Relaxed crystal structures

Zr2S (P63/mmc), relaxed in r2SCAN:
{"group": "P6_3/mmc", "cell": {"a": 3.352, "c": 12.398}, "sites": [["Zr", "4f", "1/3", "2/3", 0.6042], ["S", "2c", "1/3", "2/3", 0.25]]}

Zr2H (Pn-3m), relaxed in PBEsol:
{"group": "Pn-3m", "origin": 1, "cell": {"a": 4.595}, "sites": [["Zr", "4b", 0.25, 0.25, 0.25], ["H", "2a", 0, 0, 0]]}

Zr2Rh (I4/mmm), relaxed in PBEsol:
{"group": "I4/mmm", "cell": {"a": 3.28, "c": 10.421}, "sites": [["Zr", "4e", 0, 0, 0.3454], ["Rh", "2a", 0, 0, 0]]}

Zr2C (P42/mnm), relaxed in PBEsol:
{"group": "P4_2/mnm", "cell": {"a": 5.456, "c": 3.364}, "sites": [["Zr", "4f", 0.2971, 0.2971, 0], ["C", "2a", 0, 0, 0]]}
